Relaxed point defects in Mg2SnGeN4 (Pmn21)

Each is one defect in a periodic cell, named by the atoms that it adds and removes. Nearby atoms may have rearranged, and its site needn't be the most stable one. Unless it was free, the lattice is the bulk crystal's, which may come from another functional.

One interstitial As atom (AsGe8Mg16N32Sn8, charge -3), loosely relaxed in r2SCAN:
65
Lattice="6.5318 5.8556 -5.3288 6.5318 -5.8556 -5.3288 -6.5318 5.8556 -5.3288" pbc="T T T"
As 6.519 5.251 -15.19
Mg 4.873 4.939 -13.204
N 3.294 3.676 -12.633
N 4.818 6.97 -12.617
N 6.557 3.87 -12.47
Mg 4.905 0.92 -10.668
Mg 1.676 1.103 -10.68
Mg 11.396 1.112 -10.667
Mg 1.702 6.822 -10.7
Mg 8.334 0.868 -10.619
Ge 6.555 3.845 -10.625
Sn 3.28 3.862 -10.592
Mg 4.924 6.838 -10.58
N 6.591 2.01 -10.153
N 0.027 2.317 -10.132
N 5.036 4.835 -10.064
N 1.577 4.905 -10.057
N 0.055 7.722 -10.049
N 2.018 -0.72 -9.879
N 3.335 1.973 -9.877
N 9.789 2.115 -9.879
N 3.279 7.803 -9.87
N 10.577 -0.45 -9.663
Mg 8.36 -0.985 -8.138
Sn 6.578 1.864 -8.114
Sn 0.015 1.966 -8.074
Mg 4.889 -0.982 -8.047
Ge 3.279 1.967 -8.016
Ge 9.844 1.956 -8.032
Mg -1.633 4.872 -7.993
Mg 1.611 4.891 -7.969
Mg 4.926 4.869 -7.981
Ge -3.254 7.789 -7.983
Ge 3.274 7.815 -8.001
Sn 0.032 7.862 -7.993
Mg 1.673 -0.937 -7.893
N 8.331 0.975 -7.451
N 3.234 3.769 -7.514
N 3.304 -2.121 -7.372
N 4.799 0.984 -7.432
N -3.266 3.747 -7.418
N 6.573 3.753 -7.403
N -1.715 6.852 -7.404
N 1.775 6.871 -7.379
N 4.824 6.895 -7.428
N 6.598 -1.829 -7.265
N 1.766 1.081 -7.328
N -0.021 3.873 -7.276
Ge 5.91 3.403 -5.638
Ge 6.561 -1.794 -5.381
Sn 3.33 3.839 -5.365
Ge -0.025 3.86 -5.4
Sn 3.264 -1.908 -5.319
Mg 1.586 1.004 -5.27
Mg 4.839 0.978 -5.319
Sn -3.247 3.844 -5.348
N 1.455 4.747 -4.835
N -1.506 4.8 -4.779
N 1.504 -0.982 -4.72
N 4.998 -0.946 -4.746
N -0.023 2.108 -4.7
N 3.207 1.908 -4.499
Mg 1.626 -0.985 -2.612
Sn 0.023 2.082 -2.633
N 1.721 1.022 -2.071

One interstitial As atom (AsGe8Mg16N32Sn8, charge -1), loosely relaxed in r2SCAN:
65
Lattice="6.5318 5.8556 -5.3288 6.5318 -5.8556 -5.3288 -6.5318 5.8556 -5.3288" pbc="T T T"
Mg 4.945 4.868 -13.366
Ge 3.284 7.773 -13.318
N 3.332 3.737 -12.794
N 4.824 6.839 -12.752
N 6.556 3.877 -12.582
Ge 0.366 3.638 -10.805
Mg 1.75 0.889 -10.686
Mg 11.462 1.017 -10.663
Sn 3.476 3.735 -10.745
Ge 6.528 3.869 -10.713
Mg 1.546 6.758 -10.659
Mg 4.895 6.774 -10.669
Mg 4.967 0.92 -10.555
Mg 8.159 0.984 -10.645
N 1.838 4.7 -10.164
N 0.122 1.943 -10.079
N 6.557 2.107 -10.05
N 5.058 4.813 -10.075
N -0.015 8.139 -10.118
N 3.322 1.885 -9.895
N 9.822 1.949 -9.872
N 3.239 7.697 -9.86
As -0.582 5.318 -9.781
Mg 1.582 4.856 -8.056
Sn -0.006 7.824 -8.059
Mg 1.667 -0.986 -7.957
Mg 8.224 -0.991 -7.98
Sn 0.034 1.987 -7.986
Ge 3.273 1.96 -8.038
Sn 6.574 2.064 -7.977
Mg 4.895 4.87 -8.009
Ge 3.277 7.758 -7.993
Mg 4.968 -1.004 -7.926
Mg -1.741 4.897 -7.686
N 4.825 1.038 -7.47
N 3.314 -2.147 -7.401
N 1.779 1.005 -7.394
N 8.27 0.997 -7.412
N 3.262 3.748 -7.427
N 4.815 6.843 -7.404
N 1.741 6.854 -7.399
N 6.629 -2.082 -7.312
N -3.297 3.646 -7.294
N -1.736 6.958 -7.285
N 6.571 3.988 -7.244
N 0.004 3.845 -7.142
Mg 4.766 1.261 -5.443
Sn 3.245 3.971 -5.362
Ge 6.556 4.024 -5.366
Sn 3.155 -2.009 -5.327
Mg 1.709 0.927 -5.302
Ge 0.023 3.834 -5.295
Sn -3.286 3.749 -5.244
N 1.427 -1.045 -4.769
N 0.008 2.027 -4.774
N 5.001 4.923 -4.779
N -4.948 4.844 -4.7
N -1.529 4.759 -4.718
N 1.497 4.877 -4.723
N 3.191 2.125 -4.572
N 4.043 -0.5 -4.359
Mg 1.741 -0.989 -2.724
Sn 0.038 1.884 -2.734
Ge 3.304 1.956 -2.724
N 1.798 0.983 -2.107

One interstitial As atom (AsGe8Mg16N32Sn8, charge +1), loosely relaxed in r2SCAN:
65
Lattice="6.5318 5.8556 -5.3288 6.5318 -5.8556 -5.3288 -6.5318 5.8556 -5.3288" pbc="T T T"
Mg 4.839 4.889 -13.379
N 3.188 3.698 -12.912
N 4.806 6.876 -12.8
N 6.439 3.982 -12.49
Sn 2.882 3.571 -10.894
Mg 5.028 7.029 -10.76
Mg 1.522 0.855 -10.687
Mg 4.875 0.987 -10.679
Mg 8.131 1.021 -10.666
Ge 6.623 3.975 -10.617
Mg 1.617 6.793 -10.646
Ge 0.074 9.653 -10.604
Mg 11.385 1.039 -10.531
N -0.019 2.116 -10.103
N 6.479 2.181 -10.08
N 1.336 4.788 -10.124
N -0.014 7.914 -10.001
N 3.164 1.78 -9.946
N 9.736 1.945 -9.86
N 3.304 7.795 -9.918
N 5.64 5.246 -9.606
As 3.871 5.117 -9.339
Mg 8.104 -0.949 -8.063
Ge 3.261 1.911 -8.084
Mg 4.86 -0.968 -8.028
Sn 6.531 2.005 -8.011
Ge 9.767 1.968 -7.999
Sn 0.013 2.06 -8.042
Mg -1.665 4.887 -8.014
Mg 1.573 4.935 -8.01
Ge 3.251 7.812 -8.025
Mg 1.605 -0.944 -7.926
Sn -0.041 7.907 -7.936
N 3.231 -2.111 -7.468
N 3.342 3.753 -7.531
N 4.792 1.022 -7.446
N 8.256 0.998 -7.409
N 1.721 1.067 -7.41
N -3.257 3.742 -7.397
N -1.774 6.879 -7.431
N 1.7 6.919 -7.409
N 6.495 -1.932 -7.274
N -0.014 3.947 -7.254
N 4.787 7.016 -7.266
Mg 5.139 5.002 -7.249
N 6.698 3.82 -7.124
Sn 3.279 -2.061 -5.402
Ge 6.388 -1.961 -5.407
Mg 4.906 0.942 -5.355
Sn 3.209 3.814 -5.363
Ge -0.006 3.967 -5.389
Mg 1.621 0.965 -5.339
Sn -3.269 3.87 -5.333
N 4.999 4.819 -4.913
N 1.665 -1.015 -4.799
N 4.917 -1.029 -4.768
N 0.074 2.217 -4.775
N -1.53 4.871 -4.771
N 1.538 4.889 -4.822
N -5.011 4.793 -4.663
N 3.273 1.917 -4.647
Ge 3.234 1.889 -2.784
Mg 1.648 -0.986 -2.725
Sn -0.032 2.024 -2.719
N 1.698 1.008 -2.121

One interstitial As atom (AsGe8Mg16N32Sn8, charge +3), loosely relaxed in r2SCAN:
65
Lattice="6.5318 5.8556 -5.3288 6.5318 -5.8556 -5.3288 -6.5318 5.8556 -5.3288" pbc="T T T"
As 6.538 5.281 -14.317
N 6.534 3.98 -12.756
N 3.178 3.7 -12.673
N 4.795 6.981 -12.648
Mg 4.681 4.971 -12.538
Mg 1.632 1.012 -10.751
Mg 4.889 0.979 -10.713
Mg 8.176 0.979 -10.713
Mg 11.435 1.009 -10.749
Ge 6.532 3.892 -10.679
Mg 1.651 6.789 -10.689
Sn 3.137 3.748 -10.593
Mg 4.91 6.952 -10.554
N 4.956 4.843 -10.296
N 6.533 2.114 -10.21
N 0 7.899 -10.199
N 0.001 2.144 -10.089
N 1.517 4.847 -10.023
N 3.253 1.872 -9.86
N 9.812 1.868 -9.858
N 3.217 7.844 -9.891
Sn 6.533 1.896 -8.136
Mg 4.88 4.895 -8.118
Sn 0.002 7.844 -8.121
Mg 4.902 -0.978 -8.005
Mg 8.161 -0.977 -8.005
Ge 3.28 1.954 -7.989
Ge 9.785 1.954 -7.988
Sn 0 2.099 -7.987
Mg -1.64 4.922 -7.953
Mg 1.642 4.921 -7.954
Ge 3.262 7.824 -8.029
N 6.532 3.849 -7.502
N 4.8 6.856 -7.49
N 4.802 1.004 -7.436
N 8.264 1.004 -7.434
N -3.305 3.767 -7.425
N 3.307 3.766 -7.422
N -1.719 6.928 -7.449
N 1.721 6.926 -7.448
N 3.355 -2.155 -7.34
N 1.738 1.125 -7.32
N 6.532 -1.9 -7.206
Mg 1.852 -0.885 -7.198
N 0.001 3.978 -7.208
Ge 6.53 3.676 -5.699
Mg 4.883 0.933 -5.361
Sn 3.4 -2.111 -5.26
Ge 6.533 -1.913 -5.343
Sn -3.246 3.85 -5.349
Ge 0 3.949 -5.349
Sn 3.247 3.852 -5.347
Mg 1.622 1.098 -5.224
N 1.579 -1.013 -4.968
N -5.168 4.791 -4.897
N 5.168 4.792 -4.89
N -1.549 4.875 -4.758
N 1.548 4.874 -4.757
N 5.017 -1.007 -4.693
N 0 2.194 -4.705
N 3.317 1.988 -4.564
Mg 1.652 -0.961 -2.789
Ge 3.271 1.967 -2.702
Sn 0 2.068 -2.648
N 1.733 1 -2.162

One interstitial As atom (AsGe8Mg16N32Sn8, charge -2, atomic moments summing to 0.7 μB), loosely relaxed in r2SCAN:
65
Lattice="6.5318 5.8556 -5.3288 6.5318 -5.8556 -5.3288 -6.5318 5.8556 -5.3288" pbc="T T T"
As 6.661 5.278 -15.215
Mg 4.895 4.93 -13.26
Ge 3.299 7.814 -13.346
N 3.289 3.701 -12.671
N 4.811 6.948 -12.648
N 6.549 3.87 -12.481
Mg 4.887 0.925 -10.662
Mg 11.435 1.099 -10.685
Mg 1.717 1.153 -10.709
Mg 1.687 6.827 -10.695
Mg 8.295 0.886 -10.635
Sn 3.289 3.89 -10.625
Ge 6.543 3.851 -10.633
Mg 4.919 6.844 -10.596
N 6.576 2.021 -10.153
N 0.04 2.306 -10.11
N 5.037 4.849 -10.059
N 1.575 4.906 -10.065
N 0.011 7.716 -10.052
N 2.115 -0.655 -9.851
N 3.347 2.019 -9.875
N 9.799 2.049 -9.869
N 3.265 7.811 -9.874
N 10.718 -0.554 -9.796
Mg 8.282 -0.991 -8.077
Sn 6.556 1.854 -8.117
Sn 0.014 1.984 -8.055
Mg 4.865 -0.986 -8.035
Ge 3.269 1.963 -8.018
Mg -1.643 4.876 -7.983
Mg 1.617 4.886 -7.985
Mg 4.906 4.876 -7.979
Ge -3.25 7.804 -8.003
Ge 3.27 7.813 -8.002
Sn 0.02 7.853 -7.978
Mg 1.687 -0.935 -7.866
N 3.243 3.756 -7.467
N 3.294 -2.137 -7.352
N 4.786 0.985 -7.425
N 8.314 0.98 -7.442
N -3.284 3.748 -7.412
N 6.531 3.74 -7.378
N -1.731 6.858 -7.404
N 1.765 6.864 -7.393
N 4.822 6.894 -7.438
N 1.755 1.087 -7.322
N -0.017 3.892 -7.261
N 6.565 -1.844 -7.245
Ge 6.017 3.443 -5.588
Ge 6.552 -1.809 -5.364
Sn 3.221 3.825 -5.369
Ge -0.024 3.875 -5.388
Sn 3.26 -1.958 -5.298
Mg 4.83 0.936 -5.331
Mg 1.587 0.986 -5.264
Sn -3.225 3.852 -5.343
N -1.495 4.809 -4.766
N 1.445 4.775 -4.788
N 1.507 -1.007 -4.714
N 4.984 -0.974 -4.729
N -0.018 2.115 -4.714
N 3.229 1.916 -4.532
Mg 1.605 -0.983 -2.604
Sn 0.011 2.082 -2.647
N 1.727 1.035 -2.101

One interstitial As atom (AsGe8Mg16N32Sn8, atomic moments summing to 0.6 μB), loosely relaxed in r2SCAN:
65
Lattice="6.5318 5.8556 -5.3288 6.5318 -5.8556 -5.3288 -6.5318 5.8556 -5.3288" pbc="T T T"
Mg 4.941 4.871 -13.358
Ge 3.283 7.775 -13.325
N 3.319 3.741 -12.791
N 4.827 6.85 -12.76
N 6.557 3.886 -12.579
Ge 0.373 3.649 -10.834
Mg 1.735 0.886 -10.68
Mg 11.467 0.996 -10.662
Sn 3.474 3.746 -10.739
Ge 6.534 3.879 -10.709
Mg 1.609 6.771 -10.658
Mg 4.904 6.783 -10.677
Mg 4.964 0.958 -10.557
Mg 8.165 0.981 -10.648
N 1.819 4.718 -10.161
N 0.111 1.969 -10.095
N 6.568 2.115 -10.053
N 5.063 4.824 -10.075
N -0.003 8.071 -10.115
N 3.311 1.894 -9.89
N 9.828 1.945 -9.878
N 3.262 7.704 -9.852
As -0.594 5.268 -9.668
Mg 1.66 -0.981 -7.96
Mg 4.951 -1.003 -7.991
Mg 8.224 -0.984 -8.003
Sn 0.034 1.985 -8.004
Ge 3.279 1.951 -8.034
Sn 6.58 2.049 -7.985
Mg 1.651 4.86 -8.028
Mg 4.907 4.869 -8.005
Sn 0.005 7.836 -8.036
Ge 3.287 7.76 -7.988
N 4.833 1.014 -7.461
Mg -1.787 4.921 -7.53
N 3.317 -2.139 -7.409
N 1.773 1.009 -7.401
N 8.276 0.99 -7.413
N 3.284 3.733 -7.419
N 4.824 6.847 -7.404
N 1.749 6.857 -7.4
N 6.611 -2.045 -7.324
N -3.328 3.646 -7.299
N -1.735 6.975 -7.286
N 0.008 3.868 -7.202
N 6.562 3.961 -7.239
Mg 4.766 1.268 -5.438
Sn 3.249 3.947 -5.355
Ge 6.545 3.981 -5.369
Sn 3.149 -2.027 -5.339
Mg 1.67 0.945 -5.317
Ge 0.021 3.852 -5.333
Sn -3.313 3.741 -5.246
N 1.447 -1.032 -4.772
N -0.001 2.06 -4.787
N -1.545 4.781 -4.794
N 5.004 4.891 -4.771
N -4.974 4.826 -4.7
N 1.497 4.869 -4.747
N 3.185 2.09 -4.568
N 4.117 -0.561 -4.327
Mg 1.705 -0.989 -2.715
Sn 0.033 1.905 -2.74
Ge 3.293 1.96 -2.715
N 1.785 0.99 -2.105

One interstitial As atom (AsGe8Mg16N32Sn8, charge +2, atomic moments summing to 0.7 μB), loosely relaxed in r2SCAN:
65
Lattice="6.5318 5.8556 -5.3288 6.5318 -5.8556 -5.3288 -6.5318 5.8556 -5.3288" pbc="T T T"
As 6.612 5.366 -14.52
Ge 3.269 7.788 -13.322
N 3.215 3.718 -12.671
N 4.815 6.943 -12.67
Mg 4.817 4.908 -12.612
N 6.513 3.815 -12.438
Mg 1.63 1.085 -10.801
Mg 11.449 1.056 -10.765
Mg 4.879 0.971 -10.705
Mg 8.182 0.97 -10.708
Mg 1.658 6.813 -10.653
Sn 3.176 3.788 -10.584
Ge 6.52 3.811 -10.567
Mg 4.909 6.918 -10.563
N 4.961 4.842 -10.196
N 0.004 7.928 -10.152
N 6.531 2.021 -10.114
N 0.003 2.221 -10.125
N 1.526 4.869 -10.038
N 3.248 1.891 -9.862
N 9.817 1.876 -9.865
N 3.232 7.859 -9.889
Sn 6.532 1.824 -8.086
Mg 4.876 4.902 -8.07
Sn -0.002 7.87 -8.05
Mg 4.852 -0.972 -8
Mg 8.195 -0.972 -7.999
Ge 3.266 1.939 -7.987
Sn 0.005 2.086 -8.019
Mg -1.634 4.913 -7.973
Mg 1.637 4.913 -7.971
Ge 3.252 7.838 -8.024
N 6.521 3.795 -7.532
N 1.731 6.899 -7.451
N 4.805 6.891 -7.497
N 4.773 0.991 -7.393
N 8.293 0.99 -7.391
N -3.28 3.745 -7.446
N 3.285 3.753 -7.429
N -1.737 6.898 -7.448
N 3.301 -2.137 -7.335
N 1.726 1.092 -7.326
N 6.525 -1.857 -7.241
Mg 1.696 -0.948 -7.19
N 0.001 3.968 -7.22
Ge 6.524 3.667 -5.729
Ge 6.532 -1.858 -5.373
Sn -3.236 3.853 -5.378
Ge 0.001 3.949 -5.359
Sn 3.249 3.862 -5.362
Mg 4.88 0.956 -5.328
Sn 3.364 -2.081 -5.246
Mg 1.624 1.072 -5.21
N -5.122 4.852 -5.14
N 5.154 4.837 -5.036
N 1.565 -1.021 -4.88
N -1.549 4.868 -4.755
N 1.55 4.868 -4.752
N 5.007 -0.987 -4.708
N -0.004 2.191 -4.731
N 3.311 2.007 -4.564
Mg 1.647 -0.96 -2.731
Ge 3.279 1.982 -2.703
Sn -0.009 2.101 -2.676
N 1.721 1.041 -2.197
